Relaxed point defects in Ba2SnZrO6 (P4/mmm)

Each is one defect in a periodic cell, named by the atoms that it adds and removes. Nearby atoms may have rearranged, and its site needn't be the most stable one. Unless it was free, the lattice is the bulk crystal's, which may come from another functional.

One O vacancy (Ba20O59Sn10Zr10, charge +2), loosely relaxed in r2SCAN:
99
Lattice="-4.1761 -8.3522 0 -8.3522 4.1761 0 4.1761 0 -16.6229" pbc="T T T"
O -2.085 -2.08 -16.59
Ba 0.005 0.006 -16.607
Sn -2.068 -6.274 -14.571
O 0.016 -6.271 -14.571
O -6.258 -4.167 -14.573
Sn -6.261 -2.091 -14.627
O -4.188 -2.084 -14.563
Sn -2.1 -2.08 -14.555
Sn 2.081 -2.1 -14.569
O -6.268 -0.012 -14.576
O -4.175 2.087 -14.554
Sn -2.079 2.1 -14.571
O -4.161 -6.261 -14.543
O -2.087 -4.18 -14.548
O -0.008 -2.093 -14.527
O -2.091 0.013 -14.529
O 2.094 -0.011 -14.537
Ba -8.392 -4.222 -12.57
Ba -4.129 -4.223 -12.565
Ba -0.045 -4.136 -12.567
O -6.265 -2.089 -12.554
Ba -4.135 0.046 -12.563
O -2.023 -6.261 -12.51
O -2.154 -2.094 -12.502
Ba 0.002 0.001 -12.521
O -6.255 2.023 -12.509
O -2.092 2.154 -12.51
Zr -6.264 -2.089 -10.619
O -4.163 -6.259 -10.438
Zr -2.071 -6.275 -10.41
O -2.087 -4.177 -10.417
Zr -2.105 -2.08 -10.405
O -0.013 -2.096 -10.437
O -2.098 0.012 -10.435
O 2.1 -0.014 -10.439
Zr -6.273 2.071 -10.408
O -4.175 2.087 -10.418
Zr -2.078 2.104 -10.41
O -6.264 -4.117 -10.217
O -8.291 -2.09 -10.217
O -4.237 -2.088 -10.213
O -6.267 -0.06 -10.222
O -2.152 -6.273 -8.315
Ba -8.419 -4.239 -8.313
Ba -4.114 -4.242 -8.313
Ba -0.056 -4.112 -8.311
O -2.02 -2.077 -8.311
Ba 0.008 0 -8.313
Ba -4.119 0.061 -8.313
O -2.076 2.023 -8.313
O -6.275 2.15 -8.313
O -6.26 -4.115 -6.409
O -8.289 -2.091 -6.41
O -4.235 -2.088 -6.409
O -6.264 -0.061 -6.407
O -4.162 -6.259 -6.188
Zr -2.069 -6.276 -6.223
Zr -6.253 -6.247 -6.217
O -10.429 -4.191 -6.188
O -2.086 -4.177 -6.207
Zr -2.105 -2.08 -6.215
O -0.012 -2.095 -6.187
O -2.098 0.013 -6.19
Zr -6.272 2.07 -6.218
O -4.174 2.088 -6.208
Zr -6.263 -2.088 -6.006
O -6.27 -6.199 -4.117
Ba -8.389 -4.225 -4.063
Ba -4.131 -4.218 -4.063
O -10.373 -2.084 -4.124
O -6.26 -2.091 -4.071
O -2.151 -2.094 -4.116
Ba -8.394 0.044 -4.06
Ba -4.133 0.044 -4.057
Ba -0.001 -0.003 -4.103
O -6.258 2.02 -4.118
Sn -6.253 -6.254 -2.056
O -4.164 -6.261 -2.098
O -10.434 -4.193 -2.099
O -2.087 -4.176 -2.079
Sn -10.424 -2.1 -2.071
O -8.336 -2.094 -2.063
O -4.188 -2.085 -2.054
Sn -2.104 -2.081 -2.055
O -6.267 -0.013 -2.055
O -2.091 0.009 -2.089
O -8.364 2.082 -2.083
Sn -6.27 2.071 -2.057
O -4.173 2.087 -2.072
O -6.256 -4.166 -2.047
Sn -6.263 -2.088 -1.998
O -6.254 -6.275 -0.002
Ba -8.348 -4.188 -0.002
Ba -4.174 -4.178 0.002
O -10.44 -2.099 -0.036
O -2.094 -2.08 -0.001
Ba -8.356 0.009 -0.003
Ba -0.001 -0.009 -0.02
O -6.262 2.085 -0.002

One Ba vacancy (Ba19O60Sn10Zr10, charge -2), loosely relaxed in r2SCAN:
99
Lattice="-4.1761 -8.3522 0 -8.3522 4.1761 0 4.1761 0 -16.6229" pbc="T T T"
O -4.174 -6.267 -14.588
Sn -2.084 -6.26 -14.565
O 0.005 -6.27 -14.577
O -6.269 -4.179 -14.574
O -2.077 -4.174 -14.594
Sn -6.258 -2.09 -14.568
O -4.172 -2.094 -14.593
Sn -2.087 -2.089 -14.573
O -0.001 -2.08 -14.592
Sn 2.088 -2.086 -14.566
O -6.262 0 -14.588
O -2.093 -0.003 -14.594
O 2.096 0.004 -14.578
O -4.175 2.091 -14.573
Sn -2.087 2.085 -14.568
O -2.092 -6.255 -12.529
Ba -8.355 -4.174 -12.491
Ba -4.163 -4.186 -12.506
Ba 0.011 -4.173 -12.501
O -6.253 -2.084 -12.531
O -2.085 -2.086 -12.533
O 2.081 -2.094 -12.53
Ba -4.185 -0.008 -12.496
Ba 0.002 0.01 -12.496
O -2.079 2.078 -12.529
O -4.175 -6.261 -10.45
O -6.176 -4.172 -10.504
O -8.357 -2.007 -10.503
O -6.264 0 -10.451
O 2.003 -0.006 -10.497
O -4.168 2.005 -10.504
Zr -2.066 -6.299 -10.381
O -2.118 -4.177 -10.422
Zr -6.298 -2.108 -10.38
O -4.175 -2.059 -10.423
Zr -2.085 -2.086 -10.417
O 0.003 -2.125 -10.423
O -2.051 0.001 -10.425
Zr -6.226 2.11 -10.38
Zr -2.107 2.12 -10.379
O -2.179 -6.192 -8.318
Ba -4.19 -4.178 -8.314
O -2.087 -2.089 -8.316
O -6.191 -1.991 -8.318
Ba -8.347 -0.013 -8.312
Ba -4.17 0.019 -8.32
Ba 0.016 0.001 -8.321
O -6.331 1.991 -8.319
O -1.991 2.016 -8.317
Zr -2.064 -6.298 -6.256
Zr -6.283 -6.229 -6.256
Zr -6.297 -2.108 -6.256
Zr -6.227 2.108 -6.256
O -4.174 -6.266 -6.183
O -2.12 -4.178 -6.211
O -4.174 -2.056 -6.21
Zr -2.085 -2.089 -6.215
O 0.003 -2.121 -6.211
O -6.257 -0.001 -6.184
O -2.053 0 -6.209
O -10.527 -4.183 -6.137
O -6.175 -4.17 -6.133
O -8.355 -2.007 -6.131
O -4.168 2.007 -6.132
O -6.257 -6.272 -4.106
Ba -8.354 -4.175 -4.142
Ba -4.164 -4.189 -4.135
O -10.444 -2.079 -4.107
O -6.251 -2.086 -4.106
O -2.086 -2.089 -4.1
Ba -8.339 0.007 -4.139
Ba -4.184 -0.002 -4.134
Ba -0.001 0.012 -4.129
O -6.271 2.084 -4.107
Sn -6.263 -6.267 -2.068
O -10.431 -4.174 -2.058
O -6.268 -4.179 -2.059
Sn -10.437 -2.086 -2.071
O -8.348 -2.091 -2.059
Sn -6.259 -2.09 -2.069
Sn -2.086 -2.088 -2.061
Sn -6.265 2.092 -2.07
O -4.176 2.093 -2.058
O -4.175 -6.263 -2.047
O -2.078 -4.175 -2.04
O -4.172 -2.097 -2.042
O -6.262 0.001 -2.049
O -2.094 -0.002 -2.042
O -8.352 2.093 -2.043
O -6.262 -6.263 -0.005
Ba -8.352 -4.178 -0.006
Ba -4.173 -4.179 -0.004
O -10.437 -2.092 -0.007
O -6.264 -2.09 -0.01
O -2.084 -2.087 -0.001
Ba -8.35 0.001 -0.006
Ba -4.173 0.003 -0.007
O -6.263 2.092 -0.006
Ba -8.349 4.176 -0.007

One Zr vacancy (Ba20O60Sn10Zr9, charge -4), loosely relaxed in r2SCAN:
99
Lattice="-4.1761 -8.3522 0 -8.3522 4.1761 0 4.1761 0 -16.6229" pbc="T T T"
Ba -4.177 -4.192 -16.604
Ba -0.001 -4.166 -16.603
Ba -4.165 0.006 -16.605
Ba 0.002 0.001 -16.611
Ba 4.163 -0.004 -16.608
O -4.187 -6.281 -14.608
O -0.028 -6.265 -14.64
Sn -2.105 -6.249 -14.563
O -6.267 -4.204 -14.638
O -2.088 -4.177 -14.634
Sn -6.264 -2.089 -14.633
O -4.147 -2.091 -14.641
Sn -2.07 -2.104 -14.559
O 0.011 -2.072 -14.611
Sn 2.104 -2.073 -14.561
O -6.262 0.027 -14.639
O -2.072 -0.011 -14.612
O 2.071 0.009 -14.61
O -4.175 2.087 -14.63
Sn -2.104 2.071 -14.561
O -6.264 -2.089 -12.678
O -2.121 -6.267 -12.542
O -2.056 -2.085 -12.54
O 2.085 -2.059 -12.541
Ba -0.001 -0.001 -12.519
O -2.087 2.056 -12.54
Ba 0.166 -4.34 -12.367
Ba -8.197 -4.007 -12.369
Ba -4.345 -4.016 -12.365
Ba -4.336 -0.17 -12.365
O -4.209 -6.302 -10.398
Zr -2.109 -6.248 -10.431
O -6.259 -4.321 -10.412
O -2.088 -4.176 -10.398
O -8.493 -2.094 -10.415
O -4.037 -2.085 -10.412
Zr -2.069 -2.106 -10.429
O 0.03 -2.052 -10.394
O -2.051 -0.034 -10.396
O 2.047 0.032 -10.397
O -6.272 0.143 -10.412
Zr -6.249 2.111 -10.43
O -4.177 2.088 -10.397
Zr -2.106 2.062 -10.429
Ba -8.201 -4 -8.517
Ba -4.342 -4.017 -8.515
Ba -8.188 -0.164 -8.517
Ba -4.33 -0.173 -8.518
Ba -0.001 0.003 -8.356
O -2.115 -6.265 -8.29
O -2.064 -2.086 -8.287
O -6.265 2.109 -8.287
O -2.09 2.066 -8.287
O -6.263 -2.087 -8.127
Zr -2.102 -6.247 -6.254
Zr -6.282 -6.278 -6.248
O -4.187 -6.283 -6.154
O -10.461 -4.166 -6.155
Zr -6.266 -2.088 -6.181
Zr -2.075 -2.107 -6.248
O 0.01 -2.068 -6.155
Zr -6.247 2.102 -6.247
O -6.263 -4.193 -6.138
O -2.089 -4.176 -6.122
O -8.371 -2.089 -6.134
O -4.16 -2.084 -6.131
O -6.266 0.018 -6.134
O -2.068 -0.01 -6.15
O -4.176 2.088 -6.119
O -6.258 -6.271 -4.086
Ba -8.361 -4.177 -4.127
Ba -4.178 -4.183 -4.127
O -10.453 -2.09 -4.092
O -2.074 -2.091 -4.086
Ba -8.349 0.012 -4.127
Ba -4.168 0.001 -4.122
Ba -0.002 -0.003 -4.123
O -6.27 2.104 -4.085
O -6.269 -2.094 -4.043
Sn -6.265 -6.264 -2.057
Sn -10.441 -2.088 -2.068
Sn -2.087 -2.089 -2.057
O -2.088 0.001 -2.052
Sn -6.266 2.088 -2.056
O -4.179 2.091 -2.059
O -4.176 -6.258 -2.039
O -10.442 -4.175 -2.037
O -6.266 -4.181 -2.036
O -2.085 -4.178 -2.044
O -8.358 -2.09 -2.032
Sn -6.263 -2.09 -2.038
O -4.169 -2.094 -2.047
O -6.265 0.002 -2.047
O -8.352 2.085 -2.043
O -6.291 -6.269 -0.013
O -10.445 -2.086 -0.026
O -6.24 -2.09 -0.007
O -2.083 -2.068 -0.012
O -6.262 2.069 -0.012

One Zr vacancy (Ba20O60Sn10Zr9, charge -3, atomic moments summing to 0.9 μB), loosely relaxed in r2SCAN:
99
Lattice="-4.1761 -8.3522 0 -8.3522 4.1761 0 4.1761 0 -16.6229" pbc="T T T"
Ba -4.177 -4.193 -16.607
Ba -0.002 -4.166 -16.604
Ba -4.166 0.007 -16.608
Ba 0.002 0.002 -16.615
Ba 4.163 -0.005 -16.608
O -4.187 -6.281 -14.59
O -0.028 -6.263 -14.627
Sn -2.104 -6.249 -14.563
O -6.267 -4.204 -14.628
O -2.089 -4.177 -14.612
Sn -6.264 -2.088 -14.635
O -4.149 -2.092 -14.629
Sn -2.071 -2.104 -14.558
O 0.011 -2.073 -14.592
Sn 2.105 -2.073 -14.561
O -6.262 0.028 -14.627
O -2.072 -0.011 -14.594
O 2.071 0.009 -14.593
O -4.175 2.087 -14.606
Sn -2.104 2.071 -14.562
O -6.264 -2.09 -12.673
O -2.115 -6.267 -12.533
O -2.063 -2.085 -12.53
O 2.078 -2.058 -12.53
Ba 0 -0.001 -12.545
O -2.08 2.056 -12.531
Ba 0.149 -4.318 -12.411
Ba -8.203 -4.017 -12.403
Ba -4.327 -4.039 -12.409
Ba -4.328 -0.161 -12.4
O -4.201 -6.262 -10.404
Zr -2.11 -6.237 -10.428
O -6.298 -4.314 -10.411
O -2.089 -4.177 -10.391
O -8.477 -2.066 -10.418
O -4.054 -2.112 -10.417
Zr -2.069 -2.117 -10.424
O 0.022 -2.093 -10.402
O -2.066 -0.039 -10.393
O 2.063 0.037 -10.395
O -6.232 0.138 -10.413
Zr -2.093 2.04 -10.426
Zr -6.261 2.135 -10.425
O -4.177 2.088 -10.404
Ba -8.202 -4.011 -8.47
Ba -4.332 -4.036 -8.461
Ba -4.33 -0.166 -8.469
Ba -8.196 -0.141 -8.462
O -2.105 -6.268 -8.299
O -2.073 -2.083 -8.296
Ba 0.001 -0.001 -8.31
O -6.273 2.111 -8.299
O -2.079 2.063 -8.299
O -6.264 -2.087 -8.134
Zr -6.283 -6.277 -6.242
O -4.186 -6.283 -6.177
Zr -2.101 -6.248 -6.246
O -10.461 -4.167 -6.171
Zr -6.265 -2.088 -6.181
Zr -2.076 -2.106 -6.24
O 0.009 -2.069 -6.176
O -2.068 -0.009 -6.168
Zr -6.247 2.101 -6.243
O -6.261 -4.193 -6.149
O -2.09 -4.177 -6.147
O -8.369 -2.089 -6.148
O -4.16 -2.085 -6.143
O -6.267 0.017 -6.142
O -4.176 2.089 -6.144
O -6.258 -6.271 -4.093
Ba -8.359 -4.177 -4.124
Ba -4.178 -4.183 -4.124
O -10.453 -2.091 -4.098
O -2.073 -2.091 -4.091
Ba -8.351 0.01 -4.123
Ba -4.168 -0.001 -4.122
Ba -0.003 -0.002 -4.123
O -6.271 2.104 -4.092
O -6.269 -2.095 -4.047
Sn -6.265 -6.264 -2.057
Sn -10.441 -2.088 -2.07
O -4.169 -2.093 -2.051
Sn -2.087 -2.089 -2.057
O -6.264 0.002 -2.053
O -2.088 0.001 -2.058
Sn -6.266 2.088 -2.057
O -4.179 2.09 -2.066
O -4.177 -6.259 -2.044
O -10.443 -4.175 -2.042
O -6.267 -4.182 -2.039
O -2.086 -4.178 -2.05
O -8.358 -2.09 -2.036
Sn -6.264 -2.091 -2.037
O -8.352 2.086 -2.047
O -6.291 -6.27 -0.011
O -10.446 -2.084 -0.027
O -6.24 -2.088 -0.004
O -2.084 -2.067 -0.009
O -6.262 2.067 -0.01

One Sn vacancy (Ba20O60Sn9Zr10, charge -4), loosely relaxed in r2SCAN:
99
Lattice="-4.1761 -8.3522 0 -8.3522 4.1761 0 4.1761 0 -16.6229" pbc="T T T"
Ba 0.151 -4.334 -16.487
Ba -8.196 -4.025 -16.489
Ba -4.33 -4.02 -16.488
Ba -4.336 -0.15 -16.488
O -4.17 -6.312 -14.558
Sn -2.152 -6.255 -14.572
O -0.184 -6.286 -14.559
O -6.245 -4.36 -14.56
O -3.992 -2.068 -14.558
Sn -2.023 -2.103 -14.567
O -0.007 -2.043 -14.559
Sn 2.099 -2.023 -14.569
O -2.041 0.005 -14.558
O 2.038 -0.007 -14.559
O -6.287 0.185 -14.559
Sn -2.102 2.024 -14.571
O -2.089 -4.179 -14.55
O -4.177 2.088 -14.549
Ba 0.152 -4.333 -12.702
Ba -8.195 -4.025 -12.701
Ba -4.331 -4.019 -12.702
Ba -4.336 -0.152 -12.702
O -2.158 -6.281 -12.478
O -2.019 -2.073 -12.474
O 2.071 -2.018 -12.474
Ba -0.001 -0.002 -12.528
O -2.074 2.016 -12.476
O -6.266 -2.087 -12.33
Zr -2.105 -6.248 -10.442
Zr -6.266 -2.088 -10.389
Zr -2.073 -2.107 -10.435
Zr -6.248 2.105 -10.436
Zr -2.105 2.072 -10.437
O -4.189 -6.286 -10.319
O -6.266 -4.196 -10.329
O -2.089 -4.178 -10.319
O -8.374 -2.088 -10.327
O -4.158 -2.088 -10.328
O 0.012 -2.069 -10.318
O -6.264 0.02 -10.326
O -2.071 -0.014 -10.317
O 2.067 0.014 -10.319
O -4.177 2.086 -10.317
O -2.095 -6.256 -8.287
Ba -8.359 -4.178 -8.343
Ba -4.18 -4.18 -8.343
Ba 0.003 -4.167 -8.342
O -2.082 -2.097 -8.285
Ba -4.172 -0.001 -8.335
Ba -0.002 -0.002 -8.331
O -6.259 2.096 -8.285
O -2.095 2.084 -8.285
O -6.266 -2.092 -8.238
Zr -6.267 -6.263 -6.214
O -4.178 -6.26 -6.203
Zr -2.089 -6.264 -6.233
O -10.44 -4.175 -6.204
O -6.266 -4.179 -6.204
O -2.087 -4.176 -6.201
O -8.356 -2.088 -6.191
Zr -6.265 -2.089 -6.191
O -4.172 -2.091 -6.202
Zr -2.087 -2.089 -6.213
O 0.001 -2.09 -6.215
O -6.266 0 -6.203
O -2.089 0 -6.215
Zr -6.266 2.088 -6.214
O -4.179 2.09 -6.212
O -6.287 -6.261 -4.12
O -2.093 -6.264 -4.134
Ba -8.351 -4.188 -4.074
Ba -4.178 -4.167 -4.073
O -6.242 -2.098 -4.105
O -2.077 -2.066 -4.119
Ba -8.342 0.006 -4.072
Ba -4.176 0.001 -4.087
Ba -0.011 -0.003 -4.078
O -6.273 2.071 -4.12
O -4.209 -6.261 -2.142
Sn -6.283 -6.249 -2.055
O -10.443 -4.208 -2.14
O -6.265 -4.177 -2.117
O -2.086 -4.143 -2.142
Sn -10.441 -2.087 -2.119
O -8.323 -2.091 -2.139
O -4.163 -2.072 -2.12
Sn -2.074 -2.067 -2.053
O -6.249 -0.012 -2.121
O -2.105 0.013 -2.123
O -8.353 2.09 -2.119
Sn -6.28 2.068 -2.054
O -4.189 2.072 -2.124
Sn -6.247 -2.103 -2.047
O -10.442 -2.087 -0.168
O -6.317 -6.281 -0.035
O -6.214 -2.074 -0.03
O -2.102 -2.037 -0.032
Ba -4.177 0 -0.022
O -6.25 2.036 -0.034

One Sn vacancy (Ba20O60Sn9Zr10, charge -3, atomic moments summing to 0.9 μB), loosely relaxed in r2SCAN:
99
Lattice="-4.1761 -8.3522 0 -8.3522 4.1761 0 4.1761 0 -16.6229" pbc="T T T"
Ba 0.132 -4.308 -16.535
Ba -8.217 -4.018 -16.524
Ba -4.314 -4.043 -16.536
Ba -4.316 -0.154 -16.525
O -4.179 -6.285 -14.56
Sn -2.155 -6.251 -14.571
O -0.175 -6.254 -14.564
O -6.309 -4.36 -14.564
O -2.087 -4.179 -14.551
O -4.002 -2.102 -14.559
Sn -2.019 -2.107 -14.568
O 0.002 -2.068 -14.561
Sn 2.087 -2.006 -14.571
O -2.059 -0.01 -14.56
O 2.055 0.008 -14.56
O -6.222 0.185 -14.563
Sn -2.09 2.006 -14.569
O -4.177 2.088 -14.556
Ba 0.148 -4.321 -12.652
Ba -8.207 -4.009 -12.653
Ba -4.326 -0.171 -12.652
Ba -4.321 -4.033 -12.647
O -2.155 -6.277 -12.486
O -2.021 -2.076 -12.483
O 2.077 -2.024 -12.49
Ba 0 -0.001 -12.502
O -2.08 2.021 -12.489
O -6.265 -2.091 -12.342
Zr -2.105 -6.249 -10.436
Zr -6.266 -2.089 -10.384
Zr -2.073 -2.107 -10.431
Zr -6.247 2.103 -10.433
Zr -2.104 2.071 -10.433
O -4.189 -6.284 -10.338
O -6.268 -4.196 -10.345
O -2.09 -4.178 -10.337
O -8.373 -2.088 -10.342
O -4.158 -2.091 -10.341
O 0.012 -2.073 -10.337
O -6.263 0.017 -10.345
O -2.07 -0.013 -10.334
O 2.069 0.01 -10.34
O -4.176 2.086 -10.337
O -2.095 -6.257 -8.292
Ba -8.36 -4.177 -8.333
Ba -4.181 -4.181 -8.336
Ba 0.005 -4.17 -8.335
O -2.079 -2.096 -8.289
Ba -4.174 -0.004 -8.33
Ba 0.001 0.001 -8.326
O -6.26 2.094 -8.292
O -2.097 2.084 -8.291
O -6.266 -2.093 -8.247
Zr -6.265 -6.263 -6.214
O -4.178 -6.259 -6.205
Zr -2.088 -6.265 -6.233
O -10.439 -4.175 -6.205
O -6.266 -4.178 -6.203
O -2.087 -4.177 -6.202
O -8.355 -2.088 -6.192
Zr -6.265 -2.088 -6.192
O -4.172 -2.091 -6.202
Zr -2.088 -2.089 -6.212
O 0.001 -2.09 -6.216
O -6.265 0.001 -6.203
O -2.089 0 -6.215
Zr -6.265 2.088 -6.214
O -4.178 2.089 -6.211
O -6.286 -6.26 -4.117
O -2.094 -6.264 -4.13
Ba -8.351 -4.189 -4.08
Ba -4.179 -4.164 -4.08
O -6.243 -2.096 -4.104
O -2.075 -2.069 -4.115
Ba -8.341 0.006 -4.08
Ba -4.175 0.001 -4.091
Ba -0.013 -0.003 -4.086
O -6.275 2.074 -4.116
O -4.207 -6.258 -2.125
Sn -6.284 -6.249 -2.056
O -10.446 -4.203 -2.117
O -6.264 -4.176 -2.099
O -2.084 -4.146 -2.12
Sn -10.441 -2.085 -2.12
O -8.326 -2.093 -2.124
Sn -6.248 -2.102 -2.05
O -4.163 -2.074 -2.103
Sn -2.074 -2.066 -2.053
O -6.251 -0.011 -2.104
O -2.103 0.014 -2.107
O -8.353 2.09 -2.099
Sn -6.281 2.069 -2.054
O -4.191 2.076 -2.106
O -10.444 -2.087 -0.155
O -6.314 -6.276 -0.028
O -6.218 -2.078 -0.025
O -2.099 -2.039 -0.023
Ba -4.176 0.001 -0.042
O -6.254 2.04 -0.022

One interstitial O atom (Ba20O61Sn10Zr10, charge -2), loosely relaxed in r2SCAN:
101
Lattice="-4.1761 -8.3522 0 -8.3522 4.1761 0 4.1761 0 -16.6229" pbc="T T T"
O -2.047 -4.177 -14.651
O -6.273 0.017 -14.715
O -2.076 -0.016 -14.718
Sn -2.089 -6.264 -14.62
O -0.01 -6.283 -14.622
O -4.166 -6.246 -14.624
O -6.265 -4.176 -14.633
Sn -6.259 -2.082 -14.57
O -4.159 -2.091 -14.618
Sn -2.071 -2.08 -14.616
O -0.001 -2.089 -14.605
Sn 2.07 -2.095 -14.613
O 2.044 0.001 -14.642
O -4.193 2.093 -14.618
Sn -2.093 2.083 -14.569
O -2.089 -6.264 -12.559
Ba -8.5 -4.19 -12.638
Ba -4.025 -4.165 -12.639
O -2.082 -2.068 -12.563
O 2.08 -2.109 -12.561
O -6.269 -1.803 -12.574
O -2.083 1.805 -12.573
Ba 0.047 -4.195 -12.511
Ba -4.172 0.004 -12.482
Ba -0.057 0.02 -12.51
O -6.263 -4.176 -11.583
Zr -2.088 -6.263 -10.432
O -4.182 -6.164 -10.425
Zr -6.269 -5.952 -10.443
O -1.99 -4.184 -10.428
Zr -6.26 -2.402 -10.441
O -8.346 -2.189 -10.428
O -4.172 -2.201 -10.427
O 0.001 -2.089 -10.421
Zr -2.086 -2.04 -10.44
O -6.243 0.001 -10.43
O -2.11 -0.003 -10.429
O 1.989 0.008 -10.432
Zr -6.265 2.041 -10.438
O -4.18 2.202 -10.426
O -6.264 -4.177 -9.291
Ba -8.305 -0.029 -8.389
Ba -4.175 0.002 -8.426
Ba -0.047 0.03 -8.388
O -2.087 -6.267 -8.315
O -2.085 -2.062 -8.315
O -6.266 -1.828 -8.286
O -2.086 1.828 -8.286
O -6.267 2.065 -8.313
Ba -8.504 -4.185 -8.244
Ba -4.025 -4.169 -8.248
Zr -6.271 -6.266 -6.286
Zr -6.257 -2.086 -6.285
Zr -2.086 -6.265 -6.2
O -4.169 -6.247 -6.205
O -10.468 -4.174 -6.17
O -6.261 -4.175 -6.209
O -2.055 -4.178 -6.182
O -8.357 -2.104 -6.203
O -4.163 -2.095 -6.205
Zr -2.072 -2.073 -6.218
O 0.001 -2.085 -6.223
Zr -6.279 2.074 -6.213
O -4.188 2.095 -6.205
O -6.281 0.015 -6.112
O -2.075 -0.014 -6.106
O -6.265 -6.249 -4.123
Ba -8.331 -4.18 -4.131
Ba -4.196 -4.17 -4.128
O -10.442 -2.079 -4.105
O -6.264 -2.095 -4.119
O -2.075 -2.123 -4.111
Ba -8.342 -0.01 -4.117
Ba -4.178 0 -4.135
Ba -0.005 0.01 -4.123
O -6.271 2.105 -4.104
Sn -6.265 -6.267 -2.093
O -4.173 -6.264 -2.076
O -10.434 -4.172 -2.076
O -6.266 -4.18 -2.087
O -2.093 -4.179 -2.054
Sn -10.438 -2.085 -2.066
O -8.354 -2.085 -2.081
Sn -6.262 -2.089 -2.089
O -4.173 -2.088 -2.09
Sn -2.087 -2.091 -2.079
O -6.263 0.004 -2.072
O -2.084 -0.001 -2.106
O -8.352 2.089 -2.073
Sn -6.267 2.091 -2.068
O -4.18 2.088 -2.077
O -6.264 -6.273 -0.048
Ba -8.36 -4.172 -0.03
Ba -4.172 -4.181 -0.024
O -10.433 -2.113 -0.017
O -6.258 -2.117 -0.049
O -2.096 -2.046 -0.043
Ba -8.351 0 -0.019
Ba -4.18 0.004 -0.03
O -6.269 2.111 -0.018
Ba -8.342 4.173 -0.029

One interstitial Ba atom (Ba21O60Sn10Zr10, charge +2), loosely relaxed in r2SCAN:
101
Lattice="-4.1761 -8.3522 0 -8.3522 4.1761 0 4.1761 0 -16.6229" pbc="T T T"
O -1.835 -6.458 -16.614
Ba -0.043 -4.225 -16.614
Ba -4.227 -4.111 -16.615
O -6.457 -2.319 -16.615
O -2.073 -2.079 -16.614
O 2.303 -1.836 -16.614
Ba 0.073 -0.045 -16.614
Ba -4.111 0.07 -16.615
O -2.318 2.304 -16.615
Ba -8.338 -4.165 -15.255
O -4.165 -6.254 -14.75
O -6.252 0.011 -14.756
O -2.171 -4.151 -14.608
O -0.001 -2.171 -14.6
Sn -2.078 -2.076 -14.572
O -4.151 -1.981 -14.609
O -1.981 -0.002 -14.605
Sn -2.152 -6.184 -14.512
Sn 2.034 -2.155 -14.513
Sn -6.183 -1.999 -14.51
Sn -2.001 2.03 -14.513
O -0.004 -6.083 -14.297
O -6.082 -4.146 -14.297
O 1.935 -0.005 -14.295
O -4.146 1.931 -14.299
O -2.203 -6.179 -12.478
O -2.082 -2.08 -12.518
O -6.182 -1.944 -12.476
O -6.312 1.967 -12.478
O -1.95 2.035 -12.479
Ba -0.022 -4.154 -12.438
Ba -4.158 -4.129 -12.439
Ba -4.128 0.002 -12.44
Ba 0.003 -0.024 -12.444
Ba -8.339 -4.164 -12.115
Zr -2.098 -6.233 -10.375
O -6.266 -4.163 -10.41
O -2.049 -4.159 -10.351
O -8.341 -2.083 -10.414
Zr -6.234 -2.053 -10.369
O -4.159 -2.106 -10.358
Zr -2.077 -2.077 -10.385
O 0.006 -2.049 -10.377
O -2.103 0.008 -10.374
O 2.11 0.01 -10.42
Zr -6.27 2.076 -10.376
O -4.163 2.113 -10.402
Zr -2.054 2.082 -10.376
O -4.163 -6.251 -10.307
O -6.247 0.013 -10.291
O -6.252 -6.252 -8.302
O -2.058 -6.289 -8.302
Ba -8.345 -4.158 -8.274
Ba -4.177 -4.161 -8.302
O -6.266 -2.104 -8.297
O -2.063 -2.049 -8.306
Ba -8.341 0.012 -8.301
Ba -4.152 0.009 -8.302
Ba 0.015 0.004 -8.328
O -6.273 2.135 -8.302
O -2.084 -4.166 -6.313
O -6.28 0.006 -6.252
O -4.166 2.099 -6.297
O -4.166 -6.265 -6.2
Zr -6.276 -6.236 -6.229
Zr -2.059 -6.229 -6.228
O -10.439 -4.163 -6.183
O -6.226 -4.161 -6.229
O -8.335 -2.103 -6.228
Zr -6.253 -2.077 -6.218
Zr -2.096 -2.1 -6.235
O 0.013 -2.071 -6.189
O -4.171 -2.047 -6.243
O -2.064 0.009 -6.193
Zr -6.231 2.081 -6.228
Ba 0.01 0.011 -4.494
Ba -4.202 -4.157 -4.164
Ba -8.332 -4.129 -4.162
Ba -8.306 0 -4.165
Ba -4.173 -0.026 -4.165
O -6.379 -6.19 -4.127
O -2.146 -2.209 -4.13
O -6.249 -2.073 -4.085
O -10.365 -1.944 -4.126
O -6.125 2.025 -4.127
O -4.183 -6.088 -2.309
O -10.264 -4.15 -2.31
O -2.244 -0.009 -2.309
O -8.325 1.929 -2.309
Sn -6.329 -6.185 -2.094
Sn -2.146 -2.157 -2.096
Sn -10.361 -2.002 -2.093
Sn -6.177 2.029 -2.094
O -6.346 -4.153 -2.001
O -4.178 -2.173 -2
Sn -6.251 -2.079 -2.033
O -8.327 -1.984 -2
O -6.158 -0.004 -1.996
O -2.077 -4.167 -1.851
O -4.165 2.099 -1.855
Ba 0.01 0.008 -1.346
